Relaxed structures from a DFT study of SiCl3OC(CH3)(CHC(CH3)(O)) adsorbed on Si-terminated MnP-type RhSi(011) (axes b < a < c)

They can include metastable forms and reference structures, such as a clean host or a free molecule. Learned potentials proposed many of the starting structures, and made any amorphous part.

A slab (C5Cl3H7O2Rh48Si49), relaxed in rev-vdW-DF2 with the first 48 atoms held:
114
Lattice="13.2151 0 0 -5.5688 11.9845 0 0 0 25" pbc="T T F"
Si 12.645 1.027 6
Si 5.431 1.414 6
Si 7.949 4.023 6
Si 0.735 4.41 6
Si 3.253 7.019 6
Si 9.255 7.406 6
Si -1.443 10.016 6
Si 4.559 10.403 6
Rh 10.353 0.718 6.726
Rh 1.421 2.201 6.726
Rh 5.657 3.714 6.726
Rh 9.94 5.197 6.726
Rh 0.961 6.71 6.726
Rh 5.244 8.194 6.726
Rh -3.735 9.707 6.726
Rh 0.548 11.19 6.726
Rh 3.475 0.243 6.992
Rh 7.711 1.756 6.992
Rh -1.221 3.239 6.992
Rh 3.015 4.752 6.992
Rh 7.298 6.235 6.992
Rh -1.681 7.748 6.992
Rh 2.602 9.231 6.992
Rh 6.838 10.744 6.992
Si 3.701 2.543 7.718
Si 9.702 2.93 7.718
Si -0.995 5.539 7.718
Si 5.006 5.926 7.718
Si 7.524 8.535 7.718
Si 0.31 8.922 7.718
Si 2.828 11.531 7.718
Si -4.386 11.918 7.718
Si 0.161 2.173 8.795
Si 6.162 2.559 8.795
Si 8.68 5.169 8.795
Si 1.466 5.556 8.795
Si 3.984 8.165 8.795
Si -3.23 8.552 8.795
Si -0.712 11.161 8.795
Si 5.289 11.548 8.795
Rh 6.848 0.35 9.521
Rh 11.084 1.863 9.521
Rh 2.152 3.346 9.521
Rh 6.388 4.859 9.521
Rh -2.544 6.343 9.521
Rh 1.692 7.856 9.521
Rh 5.975 9.339 9.521
Rh -3.004 10.852 9.521
Rh 4.226 1.395 9.729
Rh 8.432 2.914 9.718
Rh -0.464 4.389 9.696
Rh 3.744 5.919 9.731
Rh 8.055 7.389 9.729
Rh -0.952 8.91 9.723
Rh 3.351 10.385 9.731
Rh 7.565 11.914 9.731
Si 10.46 4.083 10.443
Si 9.133 0.712 10.503
Si 1.93 1.081 10.473
Si 4.425 3.704 10.478
Si -0.277 6.693 10.486
Si 5.755 7.078 10.475
Si 8.253 9.698 10.475
Si 1.055 10.071 10.49
Si 5.632 0.468 11.672
Si 11.66 0.829 11.713
Si 0.913 3.467 11.652
Si 6.993 3.773 11.654
Si 9.495 6.421 11.726
Si 2.302 6.793 11.676
Si 4.735 9.469 11.671
Si -2.366 9.774 11.664
Rh 3.319 0.172 12.25
Rh -1.386 3.179 12.151
Rh 7.144 6.157 12.236
Rh -1.678 7.568 12.236
Rh 6.841 10.578 12.249
Rh 7.729 1.572 12.256
Rh 3.016 4.58 12.253
Rh 2.436 9.161 12.267
Rh 9.215 4.136 12.389
Rh 0.712 1.169 12.486
Rh 5.013 2.644 12.503
Rh 0.301 5.622 12.484
Rh 4.543 7.164 12.495
Rh 8.844 8.625 12.489
Rh -0.148 10.171 12.511
Rh 4.156 11.644 12.507
Si 2.704 2.346 13.033
Si 5.245 4.955 13.036
Si 6.544 8.341 13.02
Si -4.145 10.937 13.024
Si 0.516 7.935 13.051
Si 1.856 11.347 13.075
Si 9.934 2.014 13.279
Si -1.993 5.259 13.297
O 10.103 2.135 14.957
H 12.406 0.76 15.117
H 8.937 4.388 15.226
C -2.231 5.113 15.254
H 9.091 6.166 15.336
C 11.297 2.547 15.521
C -1.545 3.84 15.659
C 9.521 5.209 15.668
Cl 1.468 5.806 15.848
O -1.57 6.274 15.835
C 12.143 1.402 15.978
H -0.546 3.961 16.083
H -0.148 1.745 16.461
H 11.576 0.773 16.682
Si -0.246 6.592 16.688
Cl -0.059 8.624 16.703
H 9.443 5.137 16.766
Cl -0.359 5.898 18.609

A slab (C5Cl3H7O2Rh48Si49), relaxed in rev-vdW-DF2 with the first 48 atoms held:
114
Lattice="13.2151 0 0 -5.5688 11.9845 0 0 0 25" pbc="T T F"
Si 12.645 1.027 6
Si 5.431 1.414 6
Si 7.949 4.023 6
Si 0.735 4.41 6
Si 3.253 7.019 6
Si 9.255 7.406 6
Si -1.443 10.016 6
Si 4.559 10.403 6
Rh 10.353 0.718 6.726
Rh 1.421 2.201 6.726
Rh 5.657 3.714 6.726
Rh 9.94 5.197 6.726
Rh 0.961 6.71 6.726
Rh 5.244 8.194 6.726
Rh -3.735 9.707 6.726
Rh 0.548 11.19 6.726
Rh 3.475 0.243 6.992
Rh 7.711 1.756 6.992
Rh -1.221 3.239 6.992
Rh 3.015 4.752 6.992
Rh 7.298 6.235 6.992
Rh -1.681 7.748 6.992
Rh 2.602 9.231 6.992
Rh 6.838 10.744 6.992
Si 3.701 2.543 7.718
Si 9.702 2.93 7.718
Si -0.995 5.539 7.718
Si 5.006 5.926 7.718
Si 7.524 8.535 7.718
Si 0.31 8.922 7.718
Si 2.828 11.531 7.718
Si -4.386 11.918 7.718
Si 0.161 2.173 8.795
Si 6.162 2.559 8.795
Si 8.68 5.169 8.795
Si 1.466 5.556 8.795
Si 3.984 8.165 8.795
Si -3.23 8.552 8.795
Si -0.712 11.161 8.795
Si 5.289 11.548 8.795
Rh 6.848 0.35 9.521
Rh 11.084 1.863 9.521
Rh 2.152 3.346 9.521
Rh 6.388 4.859 9.521
Rh -2.544 6.343 9.521
Rh 1.692 7.856 9.521
Rh 5.975 9.339 9.521
Rh -3.004 10.852 9.521
Rh 4.225 1.393 9.729
Rh 8.436 2.925 9.722
Rh -0.468 4.391 9.704
Rh 3.744 5.917 9.73
Rh 8.054 7.388 9.727
Rh -0.951 8.911 9.724
Rh 3.351 10.385 9.732
Rh 7.565 11.912 9.729
Si 9.135 0.716 10.489
Si 1.927 1.081 10.473
Si 4.426 3.701 10.479
Si 10.448 4.087 10.471
Si -0.275 6.695 10.483
Si 5.754 7.077 10.47
Si 8.253 9.698 10.472
Si 1.052 10.071 10.494
Si 5.627 0.457 11.669
Si 11.661 0.824 11.711
Si 0.911 3.458 11.65
Si 6.998 3.77 11.657
Si 9.489 6.412 11.709
Si 2.305 6.79 11.674
Si 4.733 9.457 11.664
Si -2.366 9.769 11.667
Rh 3.316 0.167 12.249
Rh 7.723 1.559 12.223
Rh -1.388 3.178 12.172
Rh 7.137 6.156 12.227
Rh -1.671 7.562 12.242
Rh 6.84 10.573 12.245
Rh 3.014 4.574 12.254
Rh 2.434 9.156 12.266
Rh 9.203 4.133 12.442
Rh 0.709 1.164 12.488
Rh 5.014 2.637 12.5
Rh 0.313 5.617 12.486
Rh 4.54 7.16 12.492
Rh 8.842 8.618 12.484
Rh -0.149 10.165 12.52
Rh 4.15 11.626 12.482
Si 2.703 2.34 13.034
Si 5.242 4.95 13.03
Si 6.54 8.339 13.012
Si -4.149 10.932 13.023
Si 0.526 7.924 13.064
Si 1.857 11.346 13.081
Si 9.953 1.977 13.261
Si -1.944 5.264 13.268
O -2.275 5.253 14.939
H 8.859 6.87 14.93
C 9.927 2.291 15.185
C 9.644 4.895 15.245
C 9.187 3.606 15.273
H -1.239 2.972 15.366
H 8.116 3.519 15.472
C 8.808 6.057 15.674
O 9.129 1.22 15.762
H 11.72 1.253 15.773
H 7.759 5.776 15.834
C 11.293 2.264 15.852
Cl 6.114 1.785 15.998
H 9.223 6.454 16.615
Si 7.89 1.096 16.784
H 11.202 2.535 16.917
Cl 2.102 11.085 17.135
Cl 8.217 2.099 18.538

A slab (C5Cl3H7O2Rh48Si49), relaxed in rev-vdW-DF2 with the first 48 atoms held:
114
Lattice="13.2151 0 0 -5.5688 11.9845 0 0 0 25" pbc="T T F"
Si 12.645 1.027 6
Si 5.431 1.414 6
Si 7.949 4.023 6
Si 0.735 4.41 6
Si 3.253 7.019 6
Si 9.255 7.406 6
Si -1.443 10.016 6
Si 4.559 10.403 6
Rh 10.353 0.718 6.726
Rh 1.421 2.201 6.726
Rh 5.657 3.714 6.726
Rh 9.94 5.197 6.726
Rh 0.961 6.71 6.726
Rh 5.244 8.194 6.726
Rh -3.735 9.707 6.726
Rh 0.548 11.19 6.726
Rh 3.475 0.243 6.992
Rh 7.711 1.756 6.992
Rh -1.221 3.239 6.992
Rh 3.015 4.752 6.992
Rh 7.298 6.235 6.992
Rh -1.681 7.748 6.992
Rh 2.602 9.231 6.992
Rh 6.838 10.744 6.992
Si 3.701 2.543 7.718
Si 9.702 2.93 7.718
Si -0.995 5.539 7.718
Si 5.006 5.926 7.718
Si 7.524 8.535 7.718
Si 0.31 8.922 7.718
Si 2.828 11.531 7.718
Si -4.386 11.918 7.718
Si 0.161 2.173 8.795
Si 6.162 2.559 8.795
Si 8.68 5.169 8.795
Si 1.466 5.556 8.795
Si 3.984 8.165 8.795
Si -3.23 8.552 8.795
Si -0.712 11.161 8.795
Si 5.289 11.548 8.795
Rh 6.848 0.35 9.521
Rh 11.084 1.863 9.521
Rh 2.152 3.346 9.521
Rh 6.388 4.859 9.521
Rh -2.544 6.343 9.521
Rh 1.692 7.856 9.521
Rh 5.975 9.339 9.521
Rh -3.004 10.852 9.521
Rh 4.225 1.395 9.73
Rh 8.442 2.921 9.731
Rh -0.468 4.388 9.727
Rh 3.742 5.922 9.728
Rh 8.05 7.386 9.73
Rh -0.954 8.919 9.704
Rh 3.353 10.384 9.719
Rh 7.566 11.911 9.73
Si 9.125 0.707 10.489
Si 1.931 1.079 10.475
Si 4.432 3.707 10.476
Si 10.443 4.093 10.504
Si -0.264 6.709 10.464
Si 5.752 7.076 10.476
Si 8.249 9.694 10.474
Si 1.059 10.063 10.467
Si 5.622 0.463 11.673
Si 11.694 0.802 11.67
Si 0.905 3.433 11.654
Si 7.028 3.791 11.672
Si 9.478 6.431 11.713
Si 2.254 6.816 11.716
Si 4.729 9.459 11.663
Si -2.387 9.769 11.652
Rh -1.407 3.161 12.237
Rh 3.009 4.574 12.236
Rh -1.67 7.562 12.171
Rh 2.431 9.164 12.217
Rh 3.315 0.166 12.251
Rh 7.714 1.576 12.264
Rh 7.141 6.166 12.253
Rh 6.836 10.569 12.252
Rh 0.306 5.585 12.419
Rh 0.716 1.162 12.497
Rh 5.019 2.644 12.499
Rh 9.249 4.188 12.524
Rh 4.526 7.159 12.486
Rh 8.838 8.625 12.491
Rh -0.172 10.143 12.455
Rh 4.144 11.634 12.51
Si 2.718 2.343 13.032
Si 5.239 4.955 13.021
Si 6.528 8.336 13.028
Si -4.149 10.929 13.035
Si 9.937 1.962 13.073
Si 1.832 11.3 13.054
Si 0.477 7.936 13.238
Si -1.945 5.371 13.286
H -0.477 3.05 14.922
O -1.725 5.459 14.981
C 0.557 7.58 15.156
C -0.409 5.164 15.313
C 0.597 6.085 15.326
H -1.547 7.845 15.537
H 1.587 5.699 15.583
O 1.862 8.063 15.603
C -0.2 3.745 15.736
H -0.597 9.341 15.71
C -0.593 8.255 15.893
H 0.842 3.557 16.028
Cl 4.453 9.313 16.177
Cl 1.647 11.079 16.26
H -0.86 3.523 16.59
Si 2.454 9.201 16.569
H -0.52 8.066 16.977
Cl 2.173 8.764 18.549

A slab (C5Cl3H7O2Rh48Si49), relaxed in rev-vdW-DF2 with the first 48 atoms held:
114
Lattice="13.2151 0 0 -5.5688 11.9845 0 0 0 25" pbc="T T F"
Si 12.645 1.027 6
Si 5.431 1.414 6
Si 7.949 4.023 6
Si 0.735 4.41 6
Si 3.253 7.019 6
Si 9.255 7.406 6
Si -1.443 10.016 6
Si 4.559 10.403 6
Rh 10.353 0.718 6.726
Rh 1.421 2.201 6.726
Rh 5.657 3.714 6.726
Rh 9.94 5.197 6.726
Rh 0.961 6.71 6.726
Rh 5.244 8.194 6.726
Rh -3.735 9.707 6.726
Rh 0.548 11.19 6.726
Rh 3.475 0.243 6.992
Rh 7.711 1.756 6.992
Rh -1.221 3.239 6.992
Rh 3.015 4.752 6.992
Rh 7.298 6.235 6.992
Rh -1.681 7.748 6.992
Rh 2.602 9.231 6.992
Rh 6.838 10.744 6.992
Si 3.701 2.543 7.718
Si 9.702 2.93 7.718
Si -0.995 5.539 7.718
Si 5.006 5.926 7.718
Si 7.524 8.535 7.718
Si 0.31 8.922 7.718
Si 2.828 11.531 7.718
Si -4.386 11.918 7.718
Si 0.161 2.173 8.795
Si 6.162 2.559 8.795
Si 8.68 5.169 8.795
Si 1.466 5.556 8.795
Si 3.984 8.165 8.795
Si -3.23 8.552 8.795
Si -0.712 11.161 8.795
Si 5.289 11.548 8.795
Rh 6.848 0.35 9.521
Rh 11.084 1.863 9.521
Rh 2.152 3.346 9.521
Rh 6.388 4.859 9.521
Rh -2.544 6.343 9.521
Rh 1.692 7.856 9.521
Rh 5.975 9.339 9.521
Rh -3.004 10.852 9.521
Rh 4.224 1.394 9.729
Rh 8.438 2.922 9.731
Rh -0.468 4.391 9.705
Rh 3.743 5.917 9.729
Rh 8.053 7.388 9.725
Rh -0.952 8.912 9.722
Rh 3.35 10.386 9.731
Rh 7.566 11.914 9.726
Si 9.139 0.706 10.519
Si 1.927 1.081 10.474
Si 4.426 3.701 10.476
Si 10.448 4.086 10.475
Si -0.275 6.696 10.48
Si 5.753 7.077 10.465
Si 8.256 9.698 10.467
Si 1.051 10.074 10.487
Si 5.626 0.463 11.668
Si 11.656 0.829 11.709
Si 0.908 3.458 11.651
Si 6.999 3.765 11.659
Si 9.488 6.412 11.705
Si 2.304 6.793 11.671
Si 4.729 9.464 11.656
Si -2.369 9.772 11.664
Rh 3.314 0.169 12.25
Rh 7.724 1.56 12.247
Rh -1.39 3.182 12.181
Rh 3.012 4.575 12.249
Rh 7.136 6.155 12.22
Rh -1.67 7.566 12.237
Rh 6.843 10.573 12.231
Rh 2.431 9.16 12.255
Rh 0.705 1.163 12.488
Rh 5.011 2.638 12.5
Rh 9.201 4.134 12.45
Rh 0.316 5.621 12.483
Rh 4.538 7.163 12.489
Rh 8.843 8.618 12.482
Rh -0.154 10.162 12.509
Rh 4.156 11.631 12.537
Si 2.701 2.342 13.033
Si 5.24 4.95 13.026
Si 6.543 8.335 12.994
Si -4.149 10.933 13.023
Si 0.527 7.928 13.064
Si 1.839 11.347 13.076
Si 9.954 1.991 13.29
Si -1.942 5.28 13.255
O -2.28 5.308 14.924
H 8.85 6.917 14.902
C 9.958 2.348 15.215
C 9.64 4.947 15.23
H -1.23 3.089 15.349
C 9.196 3.655 15.266
Cl 4.938 10.749 15.372
H 8.138 3.524 15.506
C 8.799 6.108 15.65
H 11.808 1.386 15.814
H 7.751 5.825 15.809
O 9.072 1.411 15.902
C 11.331 2.377 15.867
Cl 1.813 11.067 16.499
Si 3.674 11.917 16.507
H 9.211 6.513 16.59
H 11.246 2.684 16.923
Cl 4.388 11.925 18.422
